Relaxed structures: Pb(111) on BaWO4(001) (scheelite structure)

The metal film is strained to fit the substrate, and the learned potential PET-MAD placed it. DFT then relaxed the substrate's upper half and the film's two nearest planes, with the rest of the film rigid.

The interface (8 Ba, 32 O, 24 Pb and 8 W atoms), relaxed in r2SCAN+rVV10:
72
Lattice="5.6148 0 0 0 11.2295 0 0 0 33.945" pbc="T T F"
O 4.816 1.609 5.5
O 0.796 4.017 5.501
O 4.816 7.224 5.5
O 0.796 9.631 5.501
Ba 2.811 0 6.404
Ba 2.811 5.615 6.404
W 0.002 2.81 6.517
W 0.002 8.425 6.517
O 1.304 1.982 7.453
O 4.321 3.636 7.463
O 1.304 7.596 7.453
O 4.321 9.251 7.463
O 4.326 0.741 8.534
O 1.295 4.875 8.536
O 4.326 6.356 8.534
O 1.295 10.49 8.536
W 0.001 -0.001 9.524
Ba 2.808 2.807 9.549
W 0.001 5.614 9.524
Ba 2.808 8.421 9.549
O 0.719 1.291 10.527
O 4.896 4.324 10.527
O 0.719 6.906 10.527
O 4.896 9.938 10.527
O 3.523 1.266 11.737
O 2.094 4.344 11.738
O 3.522 6.886 11.739
O 2.096 9.954 11.742
Ba 0 2.808 12.681
Ba 0 8.421 12.685
W 2.807 5.615 12.761
W 2.809 11.227 12.762
O 1.514 0.753 13.741
O 4.102 4.862 13.742
O 1.515 6.371 13.745
O 4.101 10.475 13.748
O 4.118 1.998 14.784
O 1.499 3.624 14.784
O 4.111 7.599 14.789
O 1.506 9.245 14.792
W 2.809 2.814 15.717
W 2.807 8.417 15.722
Ba 5.614 0.013 15.888
Ba 0.003 5.604 15.895
O 2.048 1.6 16.751
O 3.573 4.026 16.752
O 2.03 7.21 16.752
O 3.585 9.617 16.771
Pb 3.488 1.867 19.738
Pb 3.477 5.644 19.713
Pb 0.69 7.527 19.73
Pb 3.487 9.407 19.699
Pb 0.694 0.01 19.819
Pb 0.691 3.765 19.751
Pb 5.55 1.907 22.481
Pb 2.742 3.791 22.508
Pb 5.546 5.645 22.464
Pb 2.751 7.497 22.531
Pb 5.56 9.369 22.508
Pb 2.764 0.022 22.554
Pb 4.856 0.025 25.403
Pb 2.049 1.897 25.403
Pb 4.856 3.768 25.403
Pb 2.049 5.64 25.403
Pb 4.856 7.512 25.403
Pb 2.049 9.383 25.403
Pb 1.113 0.025 28.264
Pb 3.92 1.897 28.264
Pb 1.113 3.768 28.264
Pb 3.92 5.64 28.264
Pb 1.113 7.512 28.264
Pb 3.92 9.383 28.264

The strained film alone (24 Pb atoms), relaxed in r2SCAN+rVV10:
24
Lattice="5.6148 0 0 0 11.2295 0 0 0 33.945" pbc="T T F"
Pb 0.682 0.036 19.754
Pb 3.49 1.889 19.77
Pb 0.685 3.759 19.766
Pb 3.491 5.636 19.784
Pb 0.683 7.512 19.78
Pb 3.489 9.394 19.812
Pb 2.748 0.026 22.505
Pb 5.552 1.893 22.503
Pb 2.745 3.767 22.51
Pb 5.552 5.634 22.504
Pb 2.749 7.504 22.51
Pb 5.559 9.387 22.502
Pb 4.856 0.025 25.403
Pb 2.049 1.897 25.403
Pb 4.856 3.768 25.403
Pb 2.049 5.64 25.403
Pb 4.856 7.512 25.403
Pb 2.049 9.383 25.403
Pb 1.113 0.025 28.264
Pb 3.92 1.897 28.264
Pb 1.113 3.768 28.264
Pb 3.92 5.64 28.264
Pb 1.113 7.512 28.264
Pb 3.92 9.383 28.264

The substrate's slab alone (8 Ba, 32 O and 8 W atoms), relaxed in r2SCAN+rVV10:
48
Lattice="5.6148 0 0 0 11.2295 0 0 0 33.945" pbc="T T F"
O 4.816 1.609 5.5
O 0.796 4.017 5.501
O 4.816 7.224 5.5
O 0.796 9.631 5.501
Ba 2.811 0 6.405
Ba 2.811 5.615 6.405
W 0.002 2.81 6.517
W 0.002 8.425 6.517
O 1.304 1.982 7.453
O 4.321 3.636 7.463
O 1.304 7.596 7.453
O 4.321 9.251 7.463
O 4.326 0.741 8.534
O 1.295 4.875 8.536
O 4.326 6.356 8.534
O 1.295 10.49 8.536
W 0.001 -0.001 9.524
Ba 2.808 2.807 9.549
W 0.001 5.614 9.524
Ba 2.808 8.421 9.549
O 0.719 1.291 10.527
O 4.896 4.324 10.527
O 0.719 6.906 10.527
O 4.896 9.938 10.527
O 3.524 1.269 11.713
O 2.091 4.349 11.711
O 3.524 6.884 11.713
O 2.091 9.963 11.711
W 2.808 0.001 12.736
Ba 0.001 2.808 12.667
W 2.808 5.615 12.736
Ba 0.001 8.423 12.667
O 1.513 0.76 13.712
O 4.108 4.859 13.71
O 1.513 6.375 13.712
O 4.108 10.473 13.71
O 1.518 3.65 14.749
O 1.518 9.265 14.748
O 4.106 1.972 14.759
O 4.106 7.587 14.759
W 2.809 2.813 15.693
W 2.809 8.428 15.693
Ba 0.003 0.002 15.827
Ba 0.003 5.617 15.827
O 2.002 1.622 16.715
O 3.608 4.01 16.714
O 2.002 7.237 16.715
O 3.608 9.625 16.714

The strained film alone (24 Pb atoms), relaxed in r2SCAN+rVV10:
24
Lattice="5.6148 0 0 0 11.2295 0 0 0 33.945" pbc="T T F"
Pb 0.462 0.03 19.102
Pb 3.27 1.902 19.102
Pb 0.462 3.773 19.102
Pb 3.27 5.645 19.102
Pb 0.462 7.517 19.102
Pb 3.27 9.388 19.102
Pb 2.498 0.032 21.841
Pb 5.305 1.904 21.841
Pb 2.498 3.775 21.841
Pb 5.305 5.647 21.841
Pb 2.498 7.519 21.841
Pb 5.305 9.39 21.841
Pb 4.581 0.031 24.7
Pb 1.773 1.902 24.7
Pb 4.581 3.774 24.7
Pb 1.773 5.646 24.7
Pb 4.581 7.517 24.7
Pb 1.773 9.389 24.7
Pb 0.838 0.031 27.56
Pb 3.645 1.902 27.56
Pb 0.838 3.774 27.56
Pb 3.645 5.646 27.56
Pb 0.838 7.517 27.56
Pb 3.645 9.389 27.56
